Relaxed structures: amorphous Ge44Te24S18Se14

A learned potential made each cell by melting and quenching, and DFT then relaxed it at 0 K.

A cell of the glass, with its volume free (44 Ge, 18 S, 14 Se and 24 Te atoms), relaxed in r2SCAN+rVV10:
100
Lattice="14.0991 0 0 0 14.0991 0 0 0 14.0991" pbc="T T T"
S 3.26 9.565 0.016
Ge 3.935 3.504 0.06
Ge 1.928 11.313 0.272
Ge 12.944 13.338 0.315
Se 6.952 8.883 0.549
Te 10.423 12.192 0.613
Ge 13.638 8.496 0.712
S 5.779 12.374 0.802
S 4.124 1.314 0.996
Te 6.325 4.341 1.315
Te 11.985 1.6 1.377
S 11.346 8.506 1.355
Se 3.525 6.848 1.801
Te 10.294 4.874 1.938
Ge 6.349 1.725 1.997
Ge 9.689 0.239 2.33
S 0.468 4.885 2.325
Ge 2.881 4.56 2.398
S 1.9 11.865 2.395
Ge 10.798 10.489 2.551
Ge 14.003 13.008 2.649
Se 0.646 8.675 2.789
Ge 6.762 9.19 2.937
Ge 4.802 12.455 3.04
Ge 11.443 6.934 3.117
S 4.828 10.18 3.416
Ge 13.904 6.583 3.634
Se 7.244 13 3.798
Ge 4.322 7.004 3.987
S 6.556 7.187 3.977
Ge 8.842 10.071 3.997
Ge 12.63 11.361 3.985
Ge 13.32 2.986 4.119
Te 0.872 0.792 4.202
S 5.099 1.964 4.159
Te 10.842 13.252 4.738
S 3.634 5.009 4.77
Te 8.997 2.572 5.131
Te 10.048 8.021 5.059
Ge 6.001 0.276 5.309
Ge 5.747 3.959 5.535
Se 3.365 8.458 5.645
Ge 11.499 1.779 5.666
Te 1.449 11.401 5.905
Ge 8.577 11.921 5.887
S 0.488 3.676 5.977
Ge 0.291 5.881 6.02
Se 10.476 4.552 6.089
Te 13.225 9.872 6.077
Se 4.196 13.097 6.172
Ge 14.019 13.487 6.949
Ge 2.306 6.902 7.132
Se 12.428 6.59 7.202
Te 6.273 6.697 7.419
Te 7.405 0.595 7.465
S 1.509 0.902 7.619
Te 4.421 3.034 7.725
S 11.579 1.572 7.962
Te 6.358 10.372 8.224
Ge 5.564 12.88 8.155
Ge 4.075 5.495 8.317
Ge 10.857 3.679 8.374
Ge 2.416 10.795 8.445
Te 10.513 11.793 8.465
Te 1.129 8.489 8.83
S 9.576 7.329 9.166
Te 8.435 3.466 9.537
Te 0.695 4.395 9.541
Ge 12.259 5.503 9.47
Ge 7.743 5.993 9.459
Te 0.268 12.077 9.571
Ge 9.61 0.047 9.673
Ge 1.655 0.244 9.732
Ge 8.382 11.129 9.766
Se 4.161 13.602 10.035
S 7.805 13.024 10.742
Ge 14.062 1.89 10.809
Ge 4.346 5.392 10.832
Ge 3.401 11.367 11.068
Ge 10.093 7.959 11.277
Te 6.326 6.915 11.475
Se 12.452 8.328 11.45
Te 5.051 2.925 11.615
Te 11.735 14.046 11.61
Se 8.845 9.886 11.767
S 5.588 10.84 11.762
Ge 0.858 5.082 12.08
S 11.277 3.722 12.177
Se 2.809 6.395 12.385
Ge 7.391 3.881 12.843
S 9.376 6.645 12.925
Se 2.51 13.105 12.891
Ge 10.721 1.757 13.147
Ge 13.207 6.683 13.05
Te 0.986 2.721 13.201
Te 8.18 1.265 13.288
Ge 4.907 14.029 13.335
Ge 11.136 5.442 13.627
Se 13.885 10.578 13.594
Ge 5.33 10.408 13.889

A cell of the glass, with its volume free (44 Ge, 18 S, 14 Se and 24 Te atoms), relaxed in r2SCAN+rVV10:
100
Lattice="14.0794 0 0 0 14.0794 0 0 0 14.0794" pbc="T T T"
Te 1.498 7.094 0.399
Ge 13.901 11.639 0.357
Te 11.554 9.269 0.648
Te 6.272 3.288 0.805
Ge 13.529 2.605 0.932
S 5.381 7.443 0.913
S 11.568 13.543 0.991
Se 4.013 13.759 1.005
Ge 8.636 2.201 1.215
Ge 9.886 12.041 1.288
Te 2.12 3.119 1.496
Te 12.429 5.217 1.698
Se 8.879 6.131 1.652
Ge 5.208 11.675 1.848
Te 7.743 13.749 1.859
S 7.865 9.755 2.015
Ge 2.872 10.621 1.964
Ge 7.156 7.685 2.249
Se 0.904 11.905 2.699
Ge 10.056 10.027 2.918
Ge 11.549 0.439 3.046
S 13.53 1.485 2.97
Ge 0.69 5.499 3.005
Ge 2.446 13.912 3.058
Ge 9.973 2.35 3.327
S 5.057 1.769 3.692
Te 2.832 8.651 3.692
Ge 11.505 4.288 3.949
Ge 3.027 2.745 4.077
Te 0.074 8.142 4.058
S 3.93 12.479 4.249
Ge 6.727 3.524 4.412
Se 6.442 7.344 4.495
Ge 5.462 9.969 4.623
Se 3.487 5.065 4.66
Te 11.188 12.679 4.794
S 8.443 1.938 4.888
Se 13.692 4.195 5.044
Ge 5.678 13.883 5.019
Ge 8.661 8.425 5.218
Se 7.656 10.983 5.473
Te 9.969 5.586 5.622
S 0.602 0.233 5.753
Ge 2.321 1.551 6.214
Ge 0.3 6.431 6.248
S 11.384 9.206 6.422
Ge 13.565 10.358 6.375
Ge 11.943 7.019 6.603
Ge 3.874 4.532 6.962
Se 4.525 9.995 7.014
Ge 2.641 11.74 6.997
Te 6.211 3.479 7.101
Te 4.228 0.064 7.339
Se 11.599 1.344 7.317
Ge 6.244 11.804 7.405
Ge 10.335 13.18 7.519
Se 1.949 3.332 7.751
Te 7.954 7.856 7.769
S 8.141 0.165 7.942
Ge 13.84 0.224 7.912
S 3.758 6.452 8.129
Ge 9.38 10.165 8.11
Se 0.429 8.807 8.189
S 13.106 12.08 8.163
S 11.777 6.41 8.875
Ge 11.171 1.721 9.68
Te 9.229 3.434 9.71
Ge 12.7 8.372 9.651
Te 2.433 11.233 9.8
Te 7.218 10.982 9.876
Ge 9.654 7.004 10.028
Ge 8.14 13.438 10.009
Ge 4.118 5.77 10.242
Se 10.621 9.466 10.244
Ge 13.939 11.843 10.389
Te 5.832 3.848 10.499
S 2.627 1.036 10.588
Ge 0.507 0.296 10.671
Te 10.671 13.454 10.734
Te 13.243 2.619 10.847
Ge 3.966 13.257 10.83
Te 4.909 8.034 11.257
Te 1.883 4.959 11.353
Ge 1.652 7.702 11.839
Te 6.878 0.7 11.889
Se 13.319 8.194 11.893
Ge 9.293 4.01 12.292
Te 11.177 5.835 12.368
S 8.227 8.371 12.738
Ge 6.923 4.603 12.769
Ge 6.468 7.021 13.047
Ge 2.943 12.776 13.132
S 9.206 11.643 13.213
S 5.653 11.242 13.515
Ge 7.278 12.737 13.491
Te 0.598 14.056 13.454
S 10.067 2.318 13.568
Se 2.119 10.49 13.669
Ge 3.207 5.188 13.842
Ge 9.869 7.482 13.996

A cell of the glass, with its volume free (44 Ge, 18 S, 14 Se and 24 Te atoms), relaxed in r2SCAN+rVV10:
100
Lattice="14.112 0 0 0 14.112 0 0 0 14.112" pbc="T T T"
Ge 9.449 3.927 0.095
Te 5.898 0.685 0.319
Ge 7.575 7.729 0.347
Te 5.414 9.342 0.291
Ge 0.843 2.499 0.572
S 9.857 10.582 0.838
Ge 2.887 5.109 1.026
Ge 8.157 1.915 1.065
Ge 0.037 8.027 1.11
Ge 10.226 8.234 1.091
Ge 13.626 5.581 1.243
Ge 7.638 11.955 1.158
Ge 3.731 12.15 1.769
Te 9.491 13.933 1.814
S 12.063 2.33 1.896
Se 1.793 13.844 1.91
S 9.628 5.022 2.166
S 4.739 5.676 2.184
S 1.213 4.462 2.406
Ge 11.782 4.524 2.544
Ge 5.479 0.913 2.869
Te 2.016 10.435 2.989
Te 11.947 8.86 3.105
Se 3.52 2.198 3.312
Te 12.383 12.643 3.412
Te 7.327 2.684 3.626
Ge 4.983 4.01 3.686
Ge 12.387 1.163 3.785
S 8.905 11.085 3.752
Te 6.104 8.428 3.983
Te 5.391 12.658 3.969
S 1.482 7.294 4.515
Ge 0.873 12.319 4.635
Se 12.288 4.975 4.834
Se 0.255 1.828 4.872
Ge 11.765 7.286 5.142
Ge 8.516 12.996 5.14
Ge 8.106 9.617 5.202
Ge 2.813 9.121 5.262
Se 10.747 1.767 5.388
Ge 10.992 12.519 5.785
S 8.279 5.843 5.894
Ge 6.227 6.719 5.968
Ge 14.064 7.872 6.029
Ge 3.35 12.665 5.978
Te 4.56 4.764 6.106
Ge 9.494 7.763 6.165
S 11.209 10.343 6.505
S 3.72 0.682 6.73
Ge 12.771 1.765 6.736
Te 0.632 10.345 6.654
Te 7.551 11.274 7.131
Se 1.268 4.319 7.384
Te 12.813 13.37 7.475
Se 7.104 1.532 7.619
Ge 1.006 6.612 7.878
Se 5.573 8.086 7.936
Ge 13.148 3.801 8.189
Ge 5.061 0.699 8.537
Ge 10.034 10.696 8.489
Ge 3.331 11.598 8.524
Ge 3.235 7.477 8.688
Te 9.325 8.093 8.733
S 10.338 2.543 8.833
Ge 11.592 5.967 8.758
S 7.076 5.034 9.249
Se 1.473 13.041 9.279
Ge 8.592 1.289 9.462
S 9.312 13.344 9.732
Te 5.484 12.584 9.794
S 3.834 5.794 9.995
S 13.622 2.733 10.169
Te 13.861 6.77 10.189
Te 2.939 9.552 10.243
S 12.661 10.319 10.201
Te 3.864 2.187 10.313
Ge 5.964 6.837 10.253
Ge 11.536 13.856 10.473
Ge 11.495 2.74 10.821
Ge 2.522 0.091 11.04
Ge 8.042 4.345 11.07
Te 10.625 5.181 11.31
S 7.729 2.148 11.36
Ge 0.016 9.305 11.657
Ge 11.791 11.693 11.74
Ge 1.431 4.786 12.014
Ge 6.399 10.042 11.985
Se 8.534 8.489 12.181
Se 0.61 0.761 12.405
Se 11.032 1.225 12.51
Se 7.813 12.169 12.649
Ge 9.68 10.634 12.708
Te 3.55 12.386 12.659
Te 12.214 7.9 13.276
Te 7.03 5.076 13.383
S 13.63 4.237 13.473
Te 2.247 7.037 13.516
Se 3.109 3.275 13.674
Ge 1.264 13.058 13.834
Te 13.414 11.317 13.898

A cell of the glass, with its volume free (44 Ge, 18 S, 14 Se and 24 Te atoms), relaxed in r2SCAN+rVV10:
100
Lattice="14.1526 0 0 0 14.1526 0 0 0 14.1526" pbc="T T T"
Ge 10.497 1.445 0.089
S 3.38 10.422 0.208
S 5.409 7.177 0.405
Ge 10.48 12.24 0.526
Ge 6.414 13.618 0.544
S 2.596 4.99 0.796
Te 8.82 5.483 0.807
Ge 0.386 8.993 0.988
S 0.197 12.532 1.052
Ge 13.976 0.599 1.24
Ge 3.036 2.819 1.182
Se 13.649 6.599 1.277
Ge 5.521 3.053 1.512
Ge 6.341 5.446 1.535
Ge 10.651 8.199 1.561
S 4.487 13.515 1.78
S 11.931 0.949 2
Te 8.432 13.076 2.122
S 12.546 9.629 2.23
Ge 3.905 11.372 2.15
Ge 12.202 11.931 2.401
Ge 4.939 7.953 2.45
Ge 8.665 1.801 2.567
Ge 1.377 5.645 2.745
Se 5.813 10.136 2.898
Te 1.38 1.827 2.952
Se 2.596 7.936 2.966
Se 8.971 9.162 3.226
S 6.413 2.094 3.304
S 6.027 6.359 3.6
Ge 10.159 4.481 3.734
S 11.174 6.591 3.994
Te 2.056 11.169 3.98
Ge 10.081 11.119 4.228
Se 9.882 1.165 4.73
Te 13.246 13.684 5.008
Te 12.506 3.718 5.204
Ge 1.973 13.552 5.193
S 8.465 4.625 5.323
Ge 9.695 7.75 5.343
Te 6.294 13.303 5.306
Ge 3.077 6.732 5.45
Te 0.382 7.477 5.47
S 11.414 9.828 5.829
Ge 8.285 11.715 6.005
Ge 8.722 2.571 6.201
Se 4.985 2.903 6.184
Te 4.02 9.073 6.464
Ge 13.317 1.65 6.558
Ge 6.65 1.286 6.765
Te 1.682 2.27 6.849
Ge 13.41 5.6 6.813
Ge 13.333 12.706 7.506
Se 9.777 12.905 7.517
Ge 11.376 11.121 7.68
Se 7.024 6.374 7.836
Te 7.92 9.74 7.813
Te 1.711 12.449 7.852
S 10.03 2.9 8.038
Te 11.207 6.396 7.971
Ge 0.96 4.435 8.219
Te 3.166 5.812 8.319
Ge 4.625 3.622 8.413
Ge 5.659 8.358 8.38
Se 12.625 0.644 8.65
Te 0.677 8.572 8.798
Ge 6.243 0.424 9.073
S 5.908 12.403 9.116
Ge 1.229 0.877 9.355
Ge 6.579 4.653 9.392
Ge 12.43 8.023 9.597
Ge 8.509 3.131 9.671
Se 11.194 10.086 9.832
Te 4.073 1.614 10.021
Ge 7.952 11.488 9.96
Se 8.059 0.934 10.504
Te 0.834 3.612 10.6
Te 3.369 10.774 10.688
Ge 12.031 4.25 10.757
Ge 5.057 8.454 10.916
Ge 1.375 9.158 11.28
S 7.112 9.539 11.254
Se 9.511 3.953 11.675
S 14.013 13.971 11.749
Te 5.924 5.299 11.788
Te 12.241 6.786 11.915
Ge 8.492 6.217 12.269
Se 13.799 10.251 12.563
Te 2.45 7.293 12.65
S 6.592 12.333 12.903
Ge 0.948 12.301 12.97
Ge 3.568 12.304 12.96
S 10.733 13.646 12.98
Ge 0.282 1.496 13.186
Se 2.678 1.787 13.216
Te 12.455 3.226 13.329
Ge 0.518 5.565 13.314
Te 6.495 1.828 13.584
Te 9.805 9.969 13.591
Ge 6.985 10.087 13.61

A cell of the glass, with its volume free (44 Ge, 18 S, 14 Se and 24 Te atoms), relaxed in r2SCAN+rVV10:
100
Lattice="14.1565 0 0 0 14.1565 0 0 0 14.1565" pbc="T T T"
Ge 12.442 5.958 0.022
Te 6.707 10.828 0.011
S 7.79 3.01 0.345
Ge 9.818 3.926 0.515
Ge 6.387 8.158 0.49
Te 3.723 8.652 0.696
Ge 9.33 10.507 0.768
Te 3.771 2.415 0.929
Ge 8.439 0.909 0.957
Ge 12.375 10.29 1.3
S 1.806 5.405 1.362
S 9.231 8.377 1.763
Te 13.919 0.791 2.071
Ge 3.456 6.58 2.239
S 0.159 11.359 2.234
Ge 12.461 5.058 2.326
Se 6.715 14.151 2.332
Te 5.801 5.345 2.451
S 10.004 0.966 2.562
Se 10.167 4.619 2.774
Ge 2.405 1.007 2.888
Ge 1.66 9.726 3.262
Ge 13.56 3.036 3.407
Ge 12.713 12.674 3.445
Se 13.074 7.052 3.456
Ge 8.511 9.021 3.759
S 8.812 11.272 3.785
Te 3.672 11.522 3.764
Ge 8.231 0.952 3.932
S 6.289 8.985 4.033
Ge 5.318 2.621 4.21
Te 1.846 3.354 4.301
S 7.591 2.989 4.538
Ge 5.714 6.874 4.553
Te 3.124 7.169 4.787
Ge 11.426 9.564 5.154
Ge 2.778 13.775 5.261
Se 5.289 0.271 5.393
Se 9.679 7.85 5.418
Ge 13.694 6.064 5.55
Te 12.459 2.256 5.71
Ge 0.812 10.091 5.655
Ge 8.364 11.904 5.9
Te 13.816 12.484 5.898
Se 8.976 0.039 5.987
S 7.005 6.105 6.207
S 4.493 3.484 6.505
Ge 3.789 11.816 6.506
Ge 0.959 1.856 6.555
Ge 11.742 4.686 6.754
Te 13.227 8.395 6.851
Ge 6.206 11.574 7.205
Te 10.464 11.113 7.335
Ge 5.736 1.544 7.521
Se 9.511 3.969 7.477
Te 2.568 9.82 7.548
Ge 5.527 5.164 7.595
Te 6.55 9.214 8.294
Te 1.29 3.824 8.434
S 3.671 0.763 8.539
Se 3.975 6.602 8.644
Te 11.546 0.444 8.655
Ge 13.054 4.646 8.93
Ge 9.047 9.547 8.916
Se 6.816 13.11 9.017
Ge 10.173 2.565 9.244
Te 10.02 7.202 9.268
S 6.641 4.552 9.437
S 12.517 9.947 9.761
Te 0.791 12.801 9.84
Se 1.28 7.605 10.091
Ge 4.734 13.674 10.061
Ge 3.565 2.806 10.381
S 11.818 3.511 10.522
Ge 5.288 5.993 10.623
Ge 13.501 6.433 10.66
S 3.564 10.02 10.897
Se 9.063 10.931 10.942
Ge 12.656 1.154 11.025
Se 8.612 2.327 11.004
Ge 11.711 8.223 11.002
Ge 3.012 12.158 11.057
Ge 14.022 10.789 11.222
Ge 6.497 10.341 11.374
S 1.905 1.732 11.601
Se 5.411 1.09 11.773
Te 6.964 7.68 11.848
Ge 1.656 9.094 12.056
Ge 10.338 1.191 12.276
Te 14.101 4.674 12.611
Te 4.29 4.672 12.677
Ge 10.441 9.776 12.665
Ge 3.349 0.917 13.072
Te 12.254 11.759 13.054
Se 10.197 5.883 13.328
Ge 2.137 6.41 13.399
S 9.016 13.822 13.381
Te 2.84 12.603 13.62
S 11.304 2.413 13.99
Te 13.66 8.261 14.107

A cell of the glass, with its volume free (44 Ge, 18 S, 14 Se and 24 Te atoms), relaxed in r2SCAN+rVV10:
100
Lattice="14.1837 0 0 0 14.1837 0 0 0 14.1837" pbc="T T T"
Ge 11.363 8.396 0.053
Ge 6.763 0.983 0.157
Ge 4.583 4.107 0.273
Ge 8.312 6.946 0.339
Te 3.072 0.325 0.544
Te 1.492 7.935 0.808
Te 4.869 10.892 0.754
Ge 8.568 10.68 0.866
Se 2.291 3.849 1.031
Te 0.492 11.335 1.205
Te 10.884 12.108 1.274
Ge 13.111 6.916 1.414
S 9.622 8.679 1.585
Ge 10.726 0.864 1.662
Ge 6.318 12.932 1.904
Te 6.252 3.685 2.185
Se 10.65 5.383 2.445
S 6.35 7.7 2.422
Ge 2.573 6.126 2.61
Ge 2.814 11.594 2.674
Te 12.916 2.199 2.887
Te 7.687 11.233 3.523
Ge 6.164 5.825 3.649
Ge 4.425 13.376 3.587
S 0.577 5.501 3.697
Se 13.341 9.103 3.782
Te 9.346 0.468 4.046
Ge 5.974 9.25 4.033
S 3.341 1.045 4.134
Ge 11.334 3.843 4.157
Ge 9.877 6.933 4.266
Te 3.32 9.43 4.261
Ge 12.17 13.909 4.326
Te 0.861 12.857 4.56
S 8.085 5.243 4.71
Ge 13.889 7.099 4.988
S 4.571 6.019 5.147
Ge 13.78 10.779 5.494
Ge 9.658 2.597 5.614
Te 11.873 5.715 6.048
Se 7.089 8.632 6.023
Te 5.085 12.713 6.048
Te 11.301 11.53 6.054
Ge 2.731 0.032 6.203
S 0.181 2.465 6.153
Ge 12.734 0.938 6.5
S 6.31 2.557 6.593
Se 1.208 7.505 6.761
Ge 6.068 6.476 6.915
Ge 7.97 4.109 6.973
S 2.934 3.856 7.135
Ge 4.398 9.99 7.112
S 10.913 1.945 7.374
Ge 0.743 9.753 7.435
Ge 1.497 2.31 8.028
Ge 4.728 3.01 8.094
S 2.464 10.918 8.132
Te 7.984 13.187 8.14
Se 4.067 7.314 8.207
Se 11.64 8.284 8.403
Ge 11.997 12.034 8.543
Ge 8.322 9.794 8.633
Te 13.755 13.892 8.594
Ge 13.159 9.936 9.105
Te 3.953 0.81 9.346
Te 8.671 7.096 9.355
Se 5.938 10.243 9.512
S 5.235 4.61 9.646
Ge 0.336 3.769 9.78
Ge 9.917 12.559 9.795
Ge 6.499 0.254 9.926
Se 0.593 6.173 10.139
S 7.801 2.067 10.219
Se 12.125 3.695 10.177
Ge 5.077 8.107 10.189
Ge 10.913 7.759 10.729
S 9.189 10.661 10.787
Ge 12.594 5.856 11.032
Ge 6.381 3.489 11.168
Ge 6.997 7.019 11.384
S 1.453 2.873 11.634
Te 13.814 9.732 11.585
Se 10.021 14.07 11.621
Te 3.093 8.832 11.657
Se 2.5 12.245 11.719
Ge 11.203 9.979 12.184
Se 7.814 4.914 12.317
Te 6.747 13.151 12.332
Se 4.878 2.415 12.712
Te 13.31 0.132 12.754
Ge 11.414 12.484 12.889
Ge 1.309 4.564 13.046
Ge 2.641 6.67 13.008
S 7.393 8.523 12.957
S 10.299 6.663 13.202
Ge 4.279 12.765 13.186
Te 12.992 5.006 13.649
Ge 1.173 13.046 13.62
S 4.753 6.172 13.653
Te 9.099 2.162 14.065
